Relaxed point defects in Ba4MgTa10O30 (Imm2)

Each is one defect in a periodic cell, named by the atoms that it adds and removes. Nearby atoms may have rearranged, and its site needn't be the most stable one. Unless it was free, the lattice is the bulk crystal's, which may come from another functional.

O in place of one Ta atom (Ba8Mg2O61Ta19, charge -3), loosely relaxed in r2SCAN:
90
Lattice="3.8953 -5.1102 -7.5992 3.8953 5.1102 -7.5992 11.6858 -5.1102 7.5992" pbc="T T T"
O 7.765 -0.067 -12.48
O 6.033 -1.335 -10.687
O 5.948 1.28 -10.664
O 9.617 -1.104 -10.548
Ta 5.921 -3.218 -10.157
Ta 13.686 -3.168 -10.156
Ta 9.766 -3.172 -10.102
O 7.809 -3.236 -9.862
Ba 7.794 0.215 -8.864
O 5.607 -2.571 -8.339
O 10.189 -2.351 -8.309
O 13.445 -2.547 -8.237
O 6.123 2.556 -8.236
Ba 3.984 -4.738 -7.562
O 5.645 0.056 -7.153
O 7.867 -1.792 -6.956
O 10 -0.026 -6.907
Ta 9.769 -1.927 -6.49
O 3.881 2.122 -6.516
Ta 13.562 -1.915 -6.408
Ta 5.817 1.877 -6.362
Ta 5.966 -1.799 -6.324
O 3.911 -1.96 -6.23
O 7.769 1.429 -6.13
O 9.574 -3.832 -6.023
O 17.311 -3.797 -5.955
O 11.712 -2.047 -6.01
O 6.053 3.822 -5.957
O 13.887 -3.803 -5.947
O 6.027 -3.702 -5.88
O 11.697 -5.146 -4.799
O 6.516 -1.022 -4.81
Ta 5.862 -5.116 -4.529
Ta 9.749 -5.074 -4.507
Ta 13.655 -5.114 -4.515
Ta 17.552 -5.142 -4.533
O 9.309 -1.346 -4.52
O 14.043 -1.387 -4.428
Mg 7.862 0.338 -4.411
O 9.829 1.333 -4.382
O 5.711 1.568 -4.447
O 15.573 -5.134 -4.21
O 7.79 -4.988 -4.204
O 4.746 -2.413 -3.564
O 13.449 -6.457 -3.058
O 13.444 -3.787 -3.072
O 5.348 -3.693 -3.133
O 9.977 -3.733 -3.099
O 9.911 -6.385 -3.009
O 7.834 1.81 -2.86
Ta 13.642 -8.366 -2.65
Ta 9.684 -1.825 -2.701
O 15.575 -8.288 -2.593
Ta 1.81 -1.97 -2.561
Ta 13.576 -1.902 -2.595
O 11.722 -1.595 -2.628
O 3.883 -1.913 -2.549
O 11.714 -8.447 -2.268
O 15.549 -2.122 -2.159
O 7.993 -2.044 -2.079
O 1.903 -0.056 -1.973
O 9.681 0.028 -1.894
O 13.796 -0.011 -1.897
O 5.967 0.276 -1.748
Ba 15.591 -5.466 -1.505
Ba 7.651 -4.579 -1.508
Ba 11.683 -5.044 -1.299
O 13.782 -7.636 -0.651
O 13.331 -2.61 -0.654
O 10.122 -2.64 -0.641
O 5.529 -2.768 -0.489
Ba 4.017 -0.376 -0.236
Ba 11.702 -0.101 -0.105
Ba 7.769 -0.269 -0.03
O 9.466 -5.132 0.56
O 13.86 -5.114 0.564
O 11.688 -6.635 1.024
Ta 9.775 -3.229 1.127
O 7.834 -2.965 1.056
Ta 13.69 -7.013 1.18
Ta 5.89 -3.246 1.24
Ta 13.662 -3.221 1.173
O 11.689 -3.769 1.287
O 9.986 -1.367 1.689
O 13.331 -1.368 1.677
O 5.61 -1.368 1.775
Mg 11.72 -5.161 2.77
O 9.803 -3.787 3.122
O 13.55 -3.755 3.123
O 13.264 -6.528 3.167

O in place of one Ta atom (Ba8Mg2O61Ta19, charge -5), loosely relaxed in r2SCAN:
90
Lattice="3.8953 -5.1102 -7.5992 3.8953 5.1102 -7.5992 11.6858 -5.1102 7.5992" pbc="T T T"
O 7.834 0.083 -12.419
O 6.143 -1.352 -10.812
O 9.583 -1.413 -10.712
O 6.043 1.318 -10.605
O 11.758 -3.061 -10.252
Ta 5.966 -3.252 -10.216
Ta 13.703 -3.271 -10.248
O 7.878 -3.433 -10.007
O 15.616 -3.463 -9.931
Ba 7.812 -0.22 -8.954
O 5.71 -2.551 -8.546
O 9.977 -2.521 -8.304
O 13.598 -2.498 -8.261
O 6.089 2.824 -8.219
Ba 4.022 -4.587 -7.541
O 5.678 0.257 -7.207
O 10.073 0.011 -7.041
O 3.938 -2.037 -6.702
O 7.959 -1.578 -6.71
Ta 9.755 -1.958 -6.458
Ta 5.777 2.036 -6.507
O 3.882 2.3 -6.472
Ta 13.652 -1.902 -6.426
O 7.801 1.383 -6.34
O 11.782 -1.994 -6.184
O 6.13 -3.924 -6.019
O 9.621 -3.86 -5.991
O 13.973 -3.764 -5.931
O 17.316 -3.704 -5.94
Mg 6.7 -0.524 -5.722
O 6.295 3.732 -5.732
O 3.65 -1.594 -5.328
O 11.749 -5.078 -4.803
O 5.852 1.237 -4.57
Ta 9.79 -5.126 -4.47
Ta 13.704 -5.086 -4.489
Ta 17.59 -5.073 -4.526
Ta 5.934 -4.962 -4.544
O 9.548 -1.533 -4.466
O 9.922 1.405 -4.468
O 14.028 -1.339 -4.437
O 6.256 -1.557 -4.254
O 15.63 -5.094 -4.156
O 7.879 -4.979 -4.111
O 13.443 -6.426 -3.072
O 13.458 -3.751 -3.074
O 10.028 -6.439 -3.021
O 10.012 -3.803 -2.987
O 5.699 -3.886 -2.873
Ta 5.92 1.826 -2.759
O 15.581 -8.303 -2.715
Ta 13.645 -8.322 -2.59
Ta 1.938 -1.888 -2.603
Ta 9.742 -1.906 -2.637
Ta 13.671 -1.869 -2.585
O 3.889 -1.671 -2.59
O 11.72 -1.591 -2.611
Ta 5.866 -1.939 -2.548
O 15.585 -2.12 -2.189
O 7.858 -2.12 -2.124
O 1.828 0.001 -1.981
O 6.033 -0.001 -1.893
O 9.599 0.002 -1.907
O 13.834 0.007 -1.902
Ba 7.805 -5.451 -1.509
Ba 15.696 -5.565 -1.421
Ba 11.738 -4.999 -1.277
O 13.71 -7.612 -0.718
O 13.326 -2.544 -0.673
O 10.067 -2.516 -0.627
O 5.608 -2.455 -0.527
Ba 11.716 -0.107 -0.139
Ba 3.927 -0.037 -0.092
Ba 7.781 -0.228 0.073
O 9.519 -5.078 0.55
O 13.898 -5.033 0.509
O 11.717 -6.525 1.007
Ta 9.683 -3.196 1.142
O 7.807 -2.902 1.059
O 11.684 -3.655 1.246
Ta 5.778 -3.302 1.194
Ta 13.638 -3.164 1.157
Ta 13.668 -6.912 1.273
O 13.386 -1.264 1.649
O 10.002 -1.31 1.698
O 5.61 -1.382 1.815
Mg 11.645 -4.957 2.851
O 13.534 -3.746 3.017
O 9.788 -3.729 3.096
O 13.069 -6.427 3.214

O in place of one Ta atom (Ba8Mg2O61Ta19, charge -7), loosely relaxed in r2SCAN:
90
Lattice="3.8953 -5.1102 -7.5992 3.8953 5.1102 -7.5992 11.6858 -5.1102 7.5992" pbc="T T T"
O 7.827 -0.152 -12.463
O 6.298 1.497 -11.031
O 6.043 -1.327 -10.733
O 9.608 -1.489 -10.548
Ta 5.978 -3.281 -10.264
Ta 13.663 -3.323 -10.212
O 11.752 -3.051 -9.786
Ba 7.722 -0.377 -8.76
O 5.7 1.502 -8.748
O 6.101 -2.725 -8.488
O 13.973 -2.564 -8.254
O 9.502 -2.609 -8.182
O 5.648 3.652 -7.958
Ba 7.773 -4.903 -7.649
Ba 4.051 -4.521 -7.53
O 10.016 -0.008 -6.978
O 5.637 0.125 -6.84
O 7.837 1.73 -6.844
Ta 5.823 2.034 -6.789
O 3.749 -2.106 -6.577
O 11.746 -2.112 -6.599
Ta 9.711 -1.952 -6.371
Ta 13.635 -1.949 -6.438
O 3.905 2.137 -6.294
O 7.935 -1.463 -6.219
O 17.213 -3.811 -6.018
O 6.102 -4 -5.877
O 13.901 -3.807 -5.907
O 9.58 -3.831 -5.838
O 6.274 3.527 -5.56
Mg 6.462 -0.638 -5.348
O 11.725 -5.137 -4.772
Ta 5.894 -5.167 -4.495
Ta 17.605 -5.081 -4.526
O 13.708 -1.44 -4.467
Ta 9.776 -5.167 -4.427
Ta 13.725 -5.13 -4.445
O 10 -1.544 -4.421
O 6.31 1.118 -4.397
O 9.484 1.398 -4.44
O 5.422 -1.635 -4.195
O 7.865 -5.086 -4.053
O 15.616 -5.069 -4.074
O 13.413 -6.499 -3.098
O 13.354 -3.813 -3.052
O 9.985 -6.51 -3.005
O 9.993 -3.868 -2.904
O 5.643 -3.992 -2.802
O 3.974 1.532 -2.782
O 7.788 -2.023 -2.691
Ta 5.958 1.729 -2.696
Ta 13.653 -8.374 -2.566
Ta 9.707 -1.952 -2.613
Ta 13.606 -1.928 -2.58
O 11.7 1.504 -2.649
Ta 5.731 -2.052 -2.473
O 15.548 -2.119 -2.526
O 15.568 -8.136 -2.355
Ta 1.904 -2.005 -2.352
O 11.685 -1.711 -2.268
O 1.716 0.001 -2.267
O 3.859 -1.821 -1.974
O 9.583 -0.049 -1.874
O 13.834 -0.035 -1.9
O 5.997 -0.08 -1.797
Ba 7.743 -5.383 -1.452
Ba 15.721 -5.663 -1.199
Ba 11.749 -5.222 -1.245
O 13.368 -7.648 -0.729
O 13.63 -2.627 -0.703
O 9.544 -2.53 -0.595
O 6.255 -2.566 -0.518
Ba 11.702 -0.004 -0.118
Ba 7.781 -0.317 0.131
O 9.472 -5.109 0.568
O 13.826 -5.094 0.587
O 11.65 -3.558 0.955
Ta 13.691 -3.163 1.146
O 11.634 -6.442 1.228
Ta 5.824 -3.279 1.218
Ta 9.7 -3.244 1.207
Ta 13.665 -6.998 1.325
O 7.82 -3.039 1.57
O 13.345 -1.295 1.606
O 5.613 -1.346 1.749
O 10.035 -1.339 1.713
Mg 11.772 -5.086 2.781
O 13.258 -3.695 2.994
O 10.126 -3.814 3.14
O 13.43 -6.487 3.154

O in place of one Ta atom (Ba8Mg2O61Ta19, charge +2, atomic moments summing to 0.9 μB), loosely relaxed in r2SCAN:
90
Lattice="3.8953 -5.1102 -7.5992 3.8953 5.1102 -7.5992 11.6858 -5.1102 7.5992" pbc="T T T"
O 7.85 0.11 -12.318
O 5.975 -1.329 -10.657
O 6.072 1.347 -10.654
O 9.587 -1.093 -10.594
Ta 5.84 -3.246 -10.335
O 7.77 -3.339 -10.216
Ta 9.741 -3.229 -10.207
Ta 13.59 -3.222 -10.245
O 11.685 -2.914 -9.953
Ba 7.817 0.023 -8.914
O 5.966 -2.634 -8.291
O 13.73 -2.471 -8.266
O 9.566 -2.34 -8.297
O 6.187 2.588 -8.32
Ba 3.891 -4.973 -7.535
O 5.573 -0.004 -7.077
O 10.087 -0.076 -6.703
Ta 5.845 -1.96 -6.566
Ta 9.724 -1.953 -6.458
O 7.735 -1.402 -6.483
O 7.785 1.421 -6.479
Ta 5.848 1.83 -6.479
O 3.917 2.125 -6.538
O 3.894 -2.076 -6.393
Ta 13.595 -1.95 -6.441
O 11.669 -2.206 -6.318
O 9.461 -3.832 -6.001
O 6.086 3.804 -6.025
O 13.891 -3.811 -5.947
O 17.329 -3.784 -5.949
O 6.093 -3.711 -5.844
Mg 7.842 0.068 -4.893
O 11.687 -5.133 -4.846
Ta 5.894 -5.24 -4.626
Ta 9.717 -5.129 -4.536
Ta 13.612 -5.127 -4.527
Ta 17.517 -5.103 -4.501
O 6.069 1.449 -4.533
O 9.222 -1.435 -4.437
O 13.991 -1.412 -4.449
O 6.144 -1.323 -4.419
O 9.4 1.33 -4.419
O 15.6 -5.073 -4.22
O 7.776 -5.008 -4.148
O 6.267 -2.256 -3.505
O 3.999 -1.486 -3.189
O 13.474 -6.484 -3.093
O 9.95 -6.448 -3.112
O 10 -3.757 -3.148
O 13.421 -3.798 -3.069
O 4.757 -2.411 -2.773
Ta 9.827 -1.862 -2.73
Ta 1.75 -1.948 -2.559
Ta 13.592 -1.905 -2.649
O 11.689 -1.586 -2.645
Ta 13.594 -8.34 -2.5
O 11.681 1.643 -2.497
O 15.599 -8.218 -2.295
O 15.539 -2.164 -2.198
O 1.874 -0.054 -2.009
O 9.547 -0.027 -1.965
O 13.791 -0.043 -1.908
O 5.992 0.235 -1.839
Ba 15.515 -5.302 -1.545
Ba 7.76 -5.224 -1.43
Ba 11.649 -5.154 -1.32
O 8.507 -2.455 -1.321
O 13.531 -7.637 -0.652
O 5.877 -3.115 -0.684
O 9.852 -2.66 -0.687
O 13.379 -2.579 -0.702
Ba 3.954 -0.045 -0.229
Ba 11.681 -0.021 -0.074
Ba 7.76 -0.082 0.035
O 13.874 -5.108 0.605
O 9.435 -5.121 0.707
O 11.685 -6.555 1.091
O 11.647 -3.624 1.068
Ta 5.897 -3.234 1.127
Ta 13.646 -3.186 1.075
Ta 13.622 -7.006 1.223
Ta 9.704 -3.281 1.417
O 7.824 -2.949 1.401
O 5.565 -1.337 1.599
O 10.015 -1.363 1.671
O 13.502 -1.323 1.676
Mg 11.705 -5.14 2.688
O 13.322 -3.759 3.056
O 13.269 -6.521 3.151
O 10.061 -3.816 3.205

O in place of one Ta atom (Ba8Mg2O61Ta19, charge -2, atomic moments summing to 0.9 μB), loosely relaxed in r2SCAN:
90
Lattice="3.8953 -5.1102 -7.5992 3.8953 5.1102 -7.5992 11.6858 -5.1102 7.5992" pbc="T T T"
O 7.793 -0.064 -12.454
O 6.017 -1.316 -10.663
O 6.065 1.333 -10.679
O 9.627 -1.057 -10.538
Ta 5.926 -3.211 -10.162
Ta 13.68 -3.182 -10.167
Ta 9.77 -3.173 -10.099
O 15.602 -3.324 -9.841
O 7.817 -3.193 -9.829
Ba 7.794 0.127 -8.851
O 5.587 -2.58 -8.34
O 10.174 -2.361 -8.307
O 6.187 2.552 -8.27
O 13.413 -2.548 -8.238
Ba 3.961 -4.756 -7.569
O 5.648 0.041 -7.156
O 7.859 -1.814 -6.926
O 9.976 -0.033 -6.923
O 3.9 2.143 -6.602
Ta 9.779 -1.931 -6.463
Ta 13.572 -1.92 -6.414
Ta 5.82 1.837 -6.361
Ta 5.961 -1.819 -6.328
O 3.915 -1.964 -6.187
O 7.759 1.401 -6.11
O 9.589 -3.847 -6.026
O 17.329 -3.796 -5.952
O 11.708 -2.036 -6.005
O 6.103 3.808 -5.983
O 13.881 -3.807 -5.942
O 6.021 -3.718 -5.88
O 11.699 -5.157 -4.789
O 6.482 -1.034 -4.783
Ta 5.872 -5.177 -4.581
Ta 9.749 -5.08 -4.494
Ta 13.646 -5.107 -4.506
Ta 17.54 -5.129 -4.517
O 9.291 -1.359 -4.515
O 5.649 1.601 -4.465
O 14.038 -1.385 -4.423
Mg 7.898 0.294 -4.405
O 9.85 1.338 -4.389
O 15.593 -5.094 -4.192
O 7.782 -4.961 -4.209
O 4.762 -2.439 -3.624
O 13.479 -6.458 -3.052
O 13.448 -3.79 -3.058
O 9.983 -3.745 -3.086
O 5.32 -3.602 -3.108
O 9.885 -6.39 -2.999
O 7.819 1.809 -2.894
O 4.025 -1.755 -2.761
Ta 9.642 -1.853 -2.682
O 11.697 -1.592 -2.65
Ta 13.636 -8.367 -2.644
O 15.582 -8.358 -2.617
Ta 13.522 -1.891 -2.604
Ta 1.766 -1.967 -2.517
O 7.942 -2.101 -2.081
O 15.552 -2.12 -2.144
O 1.961 -0.068 -1.97
O 9.643 0.013 -1.906
O 13.777 -0.019 -1.887
O 5.954 0.258 -1.782
Ba 15.58 -5.447 -1.497
Ba 7.698 -4.695 -1.492
Ba 11.682 -5.062 -1.292
O 13.313 -2.603 -0.658
O 13.813 -7.624 -0.646
O 10.108 -2.626 -0.638
O 5.463 -2.755 -0.494
Ba 4.011 -0.294 -0.194
Ba 11.673 -0.097 -0.093
Ba 7.758 -0.278 -0.028
O 9.481 -5.132 0.567
O 13.864 -5.109 0.582
O 11.685 -6.649 1.017
O 7.822 -2.969 1.026
Ta 9.769 -3.223 1.136
Ta 13.688 -7.009 1.206
Ta 5.877 -3.241 1.219
Ta 13.676 -3.21 1.166
O 11.695 -3.747 1.315
O 9.994 -1.365 1.709
O 13.375 -1.345 1.678
O 5.599 -1.371 1.783
Mg 11.713 -5.154 2.788
O 9.761 -3.772 3.126
O 13.614 -3.719 3.117
O 13.249 -6.52 3.177

O in place of one Ta atom (Ba8Mg2O61Ta19, charge -4, atomic moments summing to 0.8 μB), loosely relaxed in r2SCAN:
90
Lattice="3.8953 -5.1102 -7.5992 3.8953 5.1102 -7.5992 11.6858 -5.1102 7.5992" pbc="T T T"
O 7.842 0.036 -12.378
O 6.104 -1.331 -10.739
O 9.603 -1.374 -10.641
O 5.988 1.323 -10.626
O 11.749 -3.139 -10.351
Ta 9.785 -3.246 -10.322
Ta 13.683 -3.257 -10.247
Ta 5.953 -3.236 -10.18
O 7.856 -3.321 -9.809
O 15.616 -3.345 -9.793
Ba 7.832 -0.003 -8.973
O 5.364 -2.593 -8.573
O 10.156 -2.574 -8.27
O 13.429 -2.527 -8.237
O 6.137 2.722 -8.243
Ba 4.002 -4.731 -7.574
O 5.7 0.2 -7.174
O 10.074 -0.016 -7.021
O 7.971 -1.666 -6.869
O 3.881 2.262 -6.614
Ta 9.758 -1.968 -6.482
Ta 5.767 1.988 -6.486
O 4.108 -1.988 -6.412
Ta 13.6 -1.901 -6.414
O 7.808 1.319 -6.231
O 11.777 -2 -6.052
O 6.094 -3.918 -6.037
O 9.641 -3.867 -5.974
O 13.95 -3.773 -5.928
O 17.45 -3.691 -5.918
Mg 6.83 -0.586 -5.771
O 6.259 3.717 -5.763
O 3.68 -1.313 -5.349
O 11.758 -5.104 -4.757
Ta 5.932 -4.973 -4.572
Ta 9.78 -5.144 -4.477
Ta 13.7 -5.094 -4.499
Ta 17.596 -5.096 -4.509
O 9.452 -1.519 -4.485
O 5.707 1.323 -4.531
O 10.027 1.432 -4.457
O 14.081 -1.305 -4.45
O 6.26 -1.492 -4.263
O 15.644 -5.112 -4.231
O 7.88 -5.037 -4.161
O 13.533 -3.753 -3.074
O 10.001 -6.426 -2.993
O 13.54 -6.416 -3.029
O 9.964 -3.796 -3.015
O 5.765 -3.857 -2.933
Ta 9.716 -1.898 -2.664
O 3.891 -1.728 -2.666
O 11.71 -1.636 -2.682
Ta 13.62 -8.324 -2.604
Ta 1.933 -1.877 -2.599
Ta 5.873 -1.909 -2.565
Ta 13.647 -1.858 -2.602
O 15.582 -2.02 -2.151
O 7.851 -2.084 -2.095
O 1.918 -0.011 -1.957
O 5.982 -0.002 -1.867
O 9.646 0.001 -1.919
O 13.738 0.004 -1.877
Ba 7.806 -5.362 -1.522
Ba 15.697 -5.397 -1.462
Ba 11.721 -4.935 -1.31
O 13.927 -7.63 -0.707
O 13.289 -2.572 -0.685
O 5.512 -2.572 -0.562
O 10.107 -2.562 -0.643
Ba 3.915 -0.069 -0.05
Ba 11.686 -0.121 -0.114
Ba 7.802 -0.047 0.054
O 13.884 -5.074 0.495
O 9.563 -5.104 0.554
O 11.748 -6.73 0.832
O 7.798 -2.933 0.939
Ta 9.659 -3.195 1.136
Ta 13.587 -6.917 1.211
Ta 5.786 -3.307 1.2
Ta 13.635 -3.17 1.169
O 11.69 -3.682 1.37
O 13.429 -1.269 1.631
O 9.98 -1.32 1.686
O 5.651 -1.392 1.773
O 13.731 -3.71 3.021
Mg 11.668 -4.823 3.076
O 9.576 -3.671 3.099
O 13.053 -6.432 3.177
O 11.668 -3.49 4.641

Ba in place of one O atom (Ba9Mg2O59Ta20, charge +2), loosely relaxed in r2SCAN:
90
Lattice="3.8953 -5.1102 -7.5992 3.8953 5.1102 -7.5992 11.6858 -5.1102 7.5992" pbc="T T T"
O 7.849 -0.547 -12.514
Ta 9.834 -0.678 -12.387
O 5.781 1.335 -10.822
O 5.999 -1.307 -10.533
O 9.586 -0.902 -10.363
Ta 5.823 -3.253 -10.277
Ta 13.657 -3.217 -10.257
O 7.829 -3.277 -10.118
O 11.656 -3.031 -10.073
Ta 9.728 -2.852 -10.087
Ba 7.679 -0.265 -8.622
O 6.02 2.078 -8.445
O 13.664 -2.615 -8.244
O 9.64 -2.396 -8.197
O 5.949 -2.589 -8.15
Ba 7.784 -4.743 -7.701
Ba 11.807 -4.832 -7.438
O 9.954 -0.04 -6.913
O 5.569 -0.106 -6.833
Ta 5.798 1.835 -6.586
O 3.88 2.048 -6.557
O 6.089 3.825 -6.603
Ta 5.871 -2.025 -6.362
Ta 13.688 -1.921 -6.449
Ta 9.865 -1.886 -6.269
O 7.79 -1.583 -6.335
O 7.742 1.356 -6.334
O 11.733 -2.161 -6.218
O 3.924 -2.131 -6.109
O 9.554 -3.785 -5.919
O 13.893 -3.8 -5.89
O 17.45 -3.85 -5.875
O 6.008 -3.874 -5.714
Mg 7.953 -0.077 -4.866
O 11.66 -5.179 -4.752
Ta 17.486 -5.294 -4.526
Ta 9.74 -5.159 -4.529
Ta 13.657 -5.171 -4.5
O 14.008 -1.356 -4.474
O 9.542 1.4 -4.507
O 5.903 2.35 -4.531
O 9.484 -1.352 -4.41
O 7.747 -5.319 -4.313
O 15.553 -5.348 -4.283
O 6.178 -1.174 -4.25
Ba 4.277 -3.432 -3.798
O 9.778 -3.777 -3.151
O 13.525 -3.776 -3.148
O 9.898 -6.424 -3.03
O 13.431 -6.433 -3.001
Ta 13.668 -1.886 -2.66
Ta 13.645 -8.329 -2.613
Ta 1.913 -1.863 -2.579
O 11.685 -1.735 -2.57
O 11.678 -8.501 -2.503
Ta 9.787 -1.899 -2.534
O 15.589 -8.176 -2.358
Ta 5.94 -1.443 -2.362
O 3.941 -1.432 -2.31
O 7.772 -2.043 -2.184
O 15.559 -2.014 -2.177
O 13.709 -0.008 -1.967
O 1.813 0.047 -1.923
O 9.592 -0.006 -1.947
O 6.037 0.294 -1.73
Ba 15.587 -4.964 -1.547
Ba 7.812 -4.86 -1.482
Ba 11.69 -5.042 -1.366
O 5.661 -2.877 -0.859
O 13.426 -2.747 -0.753
O 9.924 -2.718 -0.701
O 13.61 -7.747 -0.616
Ba 11.696 0.069 -0.103
Ba 15.522 -10.176 -0.011
O 9.477 -5.167 0.603
O 13.905 -5.19 0.592
O 11.722 -6.64 1.083
O 11.67 -3.755 1.14
Ta 5.831 -3.187 1.102
Ta 13.617 -3.233 1.063
O 7.759 -3.089 1.122
Ta 13.67 -7.054 1.171
Ta 9.721 -3.228 1.18
O 13.343 -1.386 1.514
O 5.632 -1.317 1.503
O 9.866 -1.346 1.571
Mg 11.715 -5.119 2.719
O 9.996 -3.717 3.124
O 13.392 -3.731 3.112
O 13.339 -6.476 3.167

Ba in place of one O atom (Ba9Mg2O59Ta20, charge +4), loosely relaxed in r2SCAN:
90
Lattice="3.8953 -5.1102 -7.5992 3.8953 5.1102 -7.5992 11.6858 -5.1102 7.5992" pbc="T T T"
O 7.789 0.08 -12.429
O 6.068 1.439 -10.82
O 6.041 -1.284 -10.592
O 9.582 -1.27 -10.595
Ta 5.902 -3.213 -10.182
Ta 9.738 -3.161 -10.075
Ta 13.643 -3.151 -10.1
O 7.815 -3.306 -9.761
Ba 7.827 0.318 -9.006
O 10.232 -2.553 -8.264
O 13.133 -2.586 -8.258
O 6.075 2.45 -8.29
O 5.535 -2.506 -8.202
Ba 11.733 -5.114 -7.536
O 8.035 -1.7 -7.145
O 10.044 -0.029 -6.974
O 5.618 -0.132 -6.92
O 3.885 1.968 -6.625
Ta 6.358 -1.897 -6.548
Ta 9.908 -1.907 -6.397
Ta 13.47 -1.918 -6.414
O 7.787 1.39 -6.255
Ta 5.788 1.821 -6.309
O 9.487 -3.778 -5.97
O 13.901 -3.786 -5.955
O 6.042 -3.733 -5.951
O 5.955 3.736 -5.971
O 17.305 -3.749 -5.946
O 11.687 -2.132 -5.841
Ba 3.886 -2.309 -4.94
O 11.691 -5.098 -4.725
O 6.365 -1.358 -4.552
Ta 5.876 -5.174 -4.527
Ta 17.487 -5.181 -4.507
Ta 9.739 -5.111 -4.547
Ta 13.65 -5.121 -4.523
O 9.278 -1.322 -4.533
O 14.093 -1.342 -4.534
Mg 7.798 0.328 -4.44
O 5.752 1.422 -4.442
O 9.81 1.419 -4.449
O 7.771 -5.172 -4.317
O 15.603 -5.176 -4.231
O 5.647 -3.673 -3.224
O 13.575 -3.758 -3.11
O 9.794 -3.744 -3.14
O 9.84 -6.397 -3.014
O 13.488 -6.417 -3.018
O 7.785 1.689 -2.852
Ta 13.627 -1.868 -2.722
Ta 9.75 -1.844 -2.698
O 11.687 -1.753 -2.741
Ta 13.58 -8.309 -2.592
O 3.901 -1.616 -2.606
Ta 5.938 -1.872 -2.455
Ta 1.843 -1.908 -2.442
O 11.664 -8.378 -2.171
O 7.828 -2.032 -2.19
O 15.54 -1.992 -2.17
O 9.678 -0.016 -1.959
O 13.671 -0.024 -1.969
O 1.862 -0.007 -1.91
O 5.957 0.006 -1.894
Ba 7.804 -4.981 -1.533
Ba 11.655 -4.816 -1.478
Ba 15.562 -5.326 -1.446
O 13.34 -2.654 -0.671
O 5.616 -2.632 -0.699
O 10.025 -2.628 -0.686
O 13.944 -7.641 -0.595
Ba 3.9 -0.189 -0.071
Ba 11.676 -0.218 -0.111
Ba 15.524 -0.034 -0.018
O 11.437 -6.799 0.434
O 9.419 -5.15 0.621
O 13.865 -5.259 0.68
O 7.802 -2.985 1.008
Ta 13.104 -7.012 1.055
Ta 13.641 -3.255 1.124
Ta 9.722 -3.231 1.146
O 11.689 -3.764 1.337
Ta 5.907 -3.26 1.288
O 5.678 -1.354 1.644
O 9.94 -1.359 1.675
O 13.49 -1.385 1.665
O 13.096 -6.488 3.044
O 9.732 -3.696 3.15
Mg 11.697 -4.747 3.153
O 13.661 -3.699 3.167
O 11.692 -3.339 4.916

Ba in place of one O atom (Ba9Mg2O59Ta20, charge +3, atomic moments summing to 0.6 μB), loosely relaxed in r2SCAN:
90
Lattice="3.8953 -5.1102 -7.5992 3.8953 5.1102 -7.5992 11.6858 -5.1102 7.5992" pbc="T T T"
Ta 9.791 -0.552 -12.298
O 7.866 -0.254 -12.289
O 5.987 1.281 -10.692
O 5.992 -1.377 -10.585
Ta 5.861 -3.292 -10.298
O 9.644 -0.967 -10.312
Ta 13.669 -3.245 -10.239
O 11.637 -3.178 -10.117
Ta 9.729 -2.922 -10.083
Ba 7.755 0.055 -8.799
O 6.171 -2.643 -8.277
O 5.902 2.191 -8.347
O 13.673 -2.624 -8.249
O 9.637 -2.464 -8.202
Ba 7.794 -4.847 -7.677
Ba 11.785 -4.862 -7.445
O 5.642 -0.07 -6.87
O 9.993 -0.035 -6.895
O 3.935 -2.071 -6.779
Ta 5.966 -1.99 -6.564
Ta 5.795 1.869 -6.486
O 6.005 3.885 -6.492
Ta 13.648 -1.923 -6.446
O 7.827 -1.507 -6.394
O 3.862 1.983 -6.422
Ta 9.839 -1.889 -6.302
O 7.738 1.413 -6.298
O 11.719 -2.181 -6.243
O 9.541 -3.786 -5.892
O 13.888 -3.806 -5.879
O 17.481 -3.817 -5.856
O 6.019 -3.819 -5.737
Mg 7.927 -0.088 -4.84
O 11.665 -5.18 -4.73
Ta 9.696 -5.156 -4.504
Ta 13.59 -5.15 -4.487
Ta 17.425 -5.247 -4.467
O 13.977 -1.391 -4.473
O 9.553 1.349 -4.49
O 5.878 2.435 -4.509
Ba 4.047 -2.819 -4.403
O 9.458 -1.384 -4.41
O 7.739 -5.273 -4.293
O 15.57 -5.218 -4.228
O 6.18 -1.193 -4.214
O 9.811 -3.793 -3.113
O 13.507 -3.805 -3.072
O 9.868 -6.452 -3.031
O 13.499 -6.462 -3.016
Ta 13.653 -8.369 -2.65
Ta 13.602 -1.899 -2.663
O 11.681 -1.722 -2.593
O 3.951 1.68 -2.628
O 11.684 1.676 -2.601
Ta 1.838 -1.879 -2.483
Ta 9.764 -1.904 -2.544
O 15.608 -8.222 -2.28
Ta 5.953 -1.561 -2.32
O 7.802 -2.066 -2.156
O 15.551 -2.026 -2.222
O 3.928 -1.626 -2.238
O 13.73 -0.035 -1.972
O 1.814 -0.018 -1.895
O 9.621 -0.026 -1.917
O 5.998 0.186 -1.7
Ba 15.593 -5.144 -1.465
Ba 7.795 -4.848 -1.464
Ba 11.654 -5.069 -1.364
O 5.731 -2.893 -0.77
O 13.397 -7.801 -0.672
O 9.947 -2.69 -0.681
O 13.439 -2.634 -0.698
Ba 11.695 0.019 -0.098
Ba 15.501 -10.149 0.006
O 13.833 -5.167 0.546
O 9.472 -5.162 0.617
Ta 13.604 -7.051 1.044
O 11.694 -6.611 1.108
O 11.679 -3.741 1.131
Ta 13.613 -3.236 1.087
Ta 5.871 -3.203 1.186
Ta 9.743 -3.221 1.18
O 7.796 -3.052 1.188
O 9.942 -1.35 1.647
O 13.418 -1.374 1.638
O 5.644 -1.322 1.554
Mg 11.713 -5.154 2.715
O 10.045 -3.765 3.118
O 13.348 -3.807 3.111
O 13.409 -6.561 3.193
